Relaxed structures: I41md NbP(101) on F-43m CdSe(110)

5 cells of NbP(101) on 4 of CdSe(110), with [15-1] along [1-1-1]; the film is strained by +3.7% and +2.9% in the plane and −2.3% along its normal. The learned potential PET-MAD placed the film on the substrate, for up to three pairs of terminations. DFT then relaxed up to 6 Å on each side of the interface, with the rest of the substrate held and the rest of the film rigid, and the same atoms of each slab alone.

The strained slab of I41md NbP(101) alone (40 Nb and 40 P atoms), relaxed in r2SCAN+rVV10:
80
Lattice="8.6421 6.1109 0 -8.6421 6.1109 0 0 0 25.6" pbc="T T F"
P -4.978 5.657 7.005
P -1.521 5.657 7.005
P 1.935 5.657 7.005
P 5.392 5.657 7.005
P 0.207 11.768 7.005
Nb -1.522 1.268 7.502
Nb -6.706 7.379 7.502
Nb -3.25 7.379 7.502
Nb 0.207 7.379 7.501
Nb 3.664 7.379 7.502
Nb -3.25 4.295 8.229
Nb 0.207 4.295 8.229
Nb 3.664 4.295 8.229
Nb -1.522 10.405 8.229
Nb 1.935 10.405 8.229
P 0.207 1.921 9.195
P -4.978 8.032 9.195
P -1.521 8.032 9.195
P 1.935 8.032 9.195
P 5.392 8.032 9.195
P -4.979 4.725 10.053
P -1.522 4.725 10.053
P 1.935 4.725 10.053
P 5.392 4.725 10.053
P 0.207 10.836 10.053
Nb -6.707 6.605 10.5
Nb -3.251 6.605 10.5
Nb 0.206 6.605 10.5
Nb 3.663 6.605 10.5
Nb 7.12 6.605 10.5
Nb -3.25 3.298 11.317
Nb 0.207 3.298 11.317
Nb 3.664 3.299 11.318
Nb -1.522 9.409 11.318
Nb 1.935 9.409 11.318
P 0.205 0.954 12.345
P -4.98 7.065 12.345
P -1.523 7.065 12.345
P 1.934 7.065 12.345
P 5.391 7.065 12.345
P -4.979 3.768 13.166
P -1.523 3.768 13.166
P 1.934 3.768 13.166
P -3.251 9.879 13.166
P 0.206 9.879 13.166
Nb -6.707 5.634 13.622
Nb -3.25 5.634 13.622
Nb 0.207 5.634 13.622
Nb 3.664 5.634 13.622
Nb 7.121 5.634 13.622
Nb -3.248 2.372 14.46
Nb 0.208 2.372 14.46
Nb -4.977 8.483 14.46
Nb -1.52 8.483 14.46
Nb 1.937 8.483 14.46
P -8.437 6.096 15.414
P -4.98 6.096 15.414
P -1.523 6.096 15.414
P 1.934 6.096 15.414
P 5.391 6.096 15.414
P -1.52 2.838 16.357
P 1.937 2.838 16.357
P -3.249 8.949 16.357
P 0.208 8.949 16.357
P 3.665 8.949 16.357
Nb -6.705 4.76 16.794
Nb -3.249 4.76 16.794
Nb 0.208 4.76 16.794
Nb 3.665 4.76 16.794
Nb -1.52 10.871 16.794
Nb 0.21 1.325 17.402
Nb -4.975 7.436 17.402
Nb -1.519 7.436 17.402
Nb 1.938 7.436 17.402
Nb 5.395 7.436 17.402
P -4.985 5.35 18.578
P -1.529 5.35 18.578
P 1.928 5.35 18.578
P 5.385 5.35 18.578
P 0.2 11.461 18.578

The interface (44 Cd, 40 Nb, 40 P and 44 Se atoms), relaxed in r2SCAN+rVV10:
168
Lattice="8.6421 6.1109 0 -8.6421 6.1109 0 0 0 48" pbc="T T F"
Se -2.155 1.693 6.67
Se 2.166 1.693 6.67
Se -2.155 7.804 6.67
Se 2.166 7.804 6.67
Cd 0.005 0.479 7.402
Cd -4.316 6.59 7.402
Cd 0.005 6.59 7.402
Cd 4.326 6.59 7.402
Cd -2.156 3.071 8.894
Cd 2.165 3.071 8.894
Cd -2.156 9.182 8.894
Cd 2.165 9.182 8.894
Se -4.318 4.598 9.064
Se 0.004 4.598 9.064
Se 4.325 4.598 9.064
Se 0.003 10.708 9.064
Se -2.156 1.574 11.132
Se 2.165 1.574 11.132
Se -2.156 7.685 11.132
Se 2.165 7.685 11.132
Cd 0.005 0.041 11.221
Cd -4.316 6.152 11.221
Cd 0.005 6.152 11.221
Cd 4.326 6.152 11.221
Cd -2.16 3.055 13.326
Cd 2.16 3.055 13.326
Se -4.321 4.583 13.326
Se 0 4.583 13.326
Se 4.321 4.583 13.326
Cd -2.16 9.166 13.326
Cd 2.16 9.166 13.326
Se 0 10.694 13.326
Cd 0 0 15.487
Se -2.161 1.528 15.487
Se 2.161 1.528 15.487
Cd -4.321 6.111 15.487
Cd 0 6.111 15.487
Cd 4.321 6.111 15.487
Se -2.16 7.639 15.487
Se 2.16 7.639 15.487
Cd -2.16 3.055 17.647
Cd 2.16 3.055 17.647
Se -4.321 4.583 17.647
Se 0 4.583 17.647
Se 4.321 4.583 17.647
Cd -2.16 9.166 17.647
Cd 2.16 9.166 17.647
Se 0 10.694 17.647
Cd 0 0 19.808
Se -2.16 1.528 19.808
Se 2.16 1.528 19.808
Cd -4.321 6.111 19.808
Cd 0 6.111 19.808
Cd 4.321 6.111 19.808
Se -2.16 7.639 19.808
Se 2.16 7.639 19.808
Cd -2.16 3.055 21.968
Cd 2.16 3.055 21.968
Se -4.321 4.583 21.968
Se 0 4.583 21.968
Se 4.321 4.583 21.968
Cd -2.16 9.166 21.968
Cd 2.16 9.166 21.968
Se 0 10.694 21.968
Se -6.489 7.563 24.044
Se -2.135 7.564 24.044
Cd -0.084 0.069 24.086
Cd -4.312 6.088 24.138
Cd 0.101 6.179 24.086
Se -2.225 1.599 24.174
Cd 4.33 6.075 24.164
Se 2.242 7.71 24.173
Cd 2.11 2.922 26.215
Cd -2.247 3.311 26.237
Se 4.336 4.349 26.201
Se 0.063 4.55 26.165
Cd -2.081 9.032 26.217
Cd 2.276 9.421 26.237
Se -0.034 10.661 26.163
Se -4.306 4.918 26.528
Se 2.41 7.527 28.082
Se 6.278 7.526 28.083
Se 1.637 1.281 28.209
Se -1.591 7.392 28.208
Cd 4.344 5.641 28.456
Cd 0.449 5.664 28.497
Cd -0.403 11.775 28.497
Cd -4.3 6.203 28.943
P -4.296 8.492 30.126
P -2.534 2.199 30.208
P 1.026 2.194 30.21
P -0.977 8.305 30.209
P 2.583 8.31 30.208
P -6.034 5.448 30.963
P -2.559 5.448 30.962
P 0.881 5.492 30.963
P 4.346 5.54 30.952
P -0.832 11.603 30.964
Nb -0.819 3.629 31.345
Nb 0.869 9.74 31.345
Nb -4.296 3.623 31.353
Nb 2.664 3.641 31.439
Nb -2.614 9.752 31.439
Nb 0.921 0.76 32.223
Nb -4.296 6.9 32.174
Nb -0.871 6.871 32.222
Nb 2.607 6.881 32.212
Nb 6.085 6.881 32.213
P -2.562 3.12 33.202
P 0.895 3.116 33.225
P -0.845 9.227 33.225
P 2.612 9.231 33.202
P 4.346 3.112 33.253
P -6.007 6.398 34.044
P -2.586 6.399 34.043
P 0.882 6.394 34.044
P 4.346 6.396 34.047
P 7.81 6.394 34.045
Nb -4.296 4.519 34.497
Nb -0.845 4.523 34.496
Nb 2.613 4.529 34.514
Nb 6.079 4.529 34.514
Nb 0.895 10.634 34.496
Nb 0.889 1.702 35.33
Nb -4.296 7.813 35.33
Nb -0.839 7.813 35.33
Nb 2.618 7.813 35.33
Nb 6.075 7.813 35.33
P -2.568 4.07 36.346
P 0.889 4.07 36.346
P 4.346 4.07 36.346
P -0.839 10.181 36.346
P 2.617 10.181 36.346
P -0.839 1.297 37.172
P -6.024 7.408 37.172
P -2.568 7.408 37.172
P 0.889 7.408 37.172
P 4.346 7.408 37.172
Nb -7.752 5.531 37.598
Nb -4.295 5.531 37.598
Nb -0.838 5.531 37.598
Nb 2.618 5.531 37.598
Nb 6.075 5.531 37.598
Nb -2.565 2.655 38.51
Nb 0.891 2.655 38.51
Nb -4.294 8.766 38.51
Nb -0.837 8.766 38.51
Nb 2.62 8.766 38.51
P -6.023 5.076 39.361
P -2.566 5.076 39.361
P 0.891 5.076 39.361
P 4.347 5.076 39.361
P -0.838 11.187 39.361
P -0.835 2.164 40.495
P 2.622 2.164 40.495
P -2.564 8.275 40.495
P 0.893 8.275 40.495
P 4.35 8.275 40.495
Nb -7.751 6.339 40.651
Nb -4.295 6.339 40.651
Nb -0.838 6.339 40.651
Nb 2.619 6.339 40.651
Nb 6.076 6.339 40.651
Nb -2.562 3.809 41.356
Nb 0.895 3.809 41.356
Nb 4.351 3.809 41.356
Nb -0.834 9.92 41.356
Nb 2.623 9.92 41.356

The strained slab of I41md NbP(101) alone (40 Nb and 40 P atoms), relaxed in r2SCAN+rVV10:
80
Lattice="8.6421 6.1109 0 -8.6421 6.1109 0 0 0 25.6" pbc="T T F"
P -2.565 2.167 7.22
P 0.892 2.167 7.22
P -4.293 8.278 7.22
P -0.836 8.278 7.22
P 2.62 8.278 7.22
P -6.022 5.428 8.02
P -2.565 5.428 8.02
P 0.892 5.428 8.02
P 4.349 5.428 8.02
P -0.837 11.539 8.02
Nb -4.293 3.59 8.401
Nb -0.836 3.59 8.401
Nb 2.621 3.59 8.401
Nb -2.565 9.7 8.401
Nb 0.892 9.7 8.401
Nb 0.893 0.737 9.159
Nb -4.293 6.848 9.159
Nb -0.836 6.848 9.159
Nb 2.621 6.848 9.159
Nb 6.078 6.848 9.159
P -2.564 3.116 10.263
P 0.893 3.116 10.263
P 4.349 3.116 10.263
P -0.836 9.227 10.263
P 2.621 9.227 10.263
P -6.021 6.421 11.087
P -2.564 6.421 11.087
P 0.892 6.421 11.087
P 4.349 6.421 11.087
P 7.806 6.421 11.087
Nb -4.293 4.536 11.549
Nb -0.836 4.536 11.549
Nb 2.621 4.536 11.549
Nb 6.078 4.536 11.549
Nb 0.893 10.647 11.549
Nb 0.893 1.709 12.374
Nb -4.293 7.819 12.374
Nb -0.836 7.819 12.374
Nb 2.621 7.819 12.374
Nb 6.078 7.819 12.374
P -2.564 4.076 13.39
P 0.892 4.076 13.39
P 4.349 4.076 13.39
P -0.836 10.187 13.39
P 2.621 10.187 13.39
P -0.836 1.303 14.216
P -6.021 7.414 14.216
P -2.564 7.414 14.216
P 0.893 7.414 14.216
P 4.35 7.414 14.216
Nb -7.749 5.538 14.643
Nb -4.292 5.538 14.643
Nb -0.835 5.538 14.643
Nb 2.622 5.538 14.643
Nb 6.079 5.538 14.643
Nb -2.562 2.661 15.555
Nb 0.895 2.661 15.555
Nb -4.29 8.772 15.555
Nb -0.834 8.772 15.555
Nb 2.623 8.772 15.555
P -6.02 5.082 16.406
P -2.563 5.082 16.406
P 0.894 5.082 16.406
P 4.351 5.082 16.406
P -0.834 11.193 16.406
P -0.832 2.17 17.54
P 2.625 2.17 17.54
P -2.56 8.281 17.54
P 0.897 8.281 17.54
P 4.353 8.281 17.54
Nb -7.748 6.345 17.696
Nb -4.291 6.345 17.696
Nb -0.834 6.345 17.696
Nb 2.622 6.345 17.696
Nb 6.079 6.345 17.696
Nb -2.559 3.815 18.4
Nb 0.898 3.815 18.4
Nb 4.355 3.815 18.4
Nb -0.83 9.926 18.4
Nb 2.627 9.926 18.4
